Relaxed crystal structures

MnCo3 (P63/mmc), relaxed in PBEsol:
{"group": "P6_3/mmc", "cell": {"a": 4.903, "c": 3.917}, "sites": [["Co", "6h", 0.8341, 0.6682, 0.25], ["Mn", "2c", "1/3", "2/3", 0.25]]}

MnNi3 (P63/mmc), relaxed in PBEsol:
{"group": "P6_3/mmc", "cell": {"a": 4.954, "c": 4.044}, "sites": [["Ni", "6h", 0.8356, 0.6712, 0.25], ["Mn", "2c", "1/3", "2/3", 0.25]]}

Fe3As (P63/mmc), relaxed in PBEsol:
{"group": "P6_3/mmc", "cell": {"a": 5.007, "c": 4.213}, "sites": [["Fe", "6h", 0.8346, 0.6692, 0.25], ["As", "2c", "1/3", "2/3", 0.25]]}

Fe3Zn (P63/mmc), relaxed in PBEsol:
{"group": "P6_3/mmc", "cell": {"a": 5.042, "c": 4.066}, "sites": [["Fe", "6h", 0.8409, 0.6818, 0.25], ["Zn", "2c", "1/3", "2/3", 0.25]]}

Fe3Ni (P63/mmc), relaxed in PBEsol:
{"group": "P6_3/mmc", "cell": {"a": 4.915, "c": 3.925}, "sites": [["Fe", "6h", 0.8362, 0.6724, 0.25], ["Ni", "2c", "1/3", "2/3", 0.25]]}
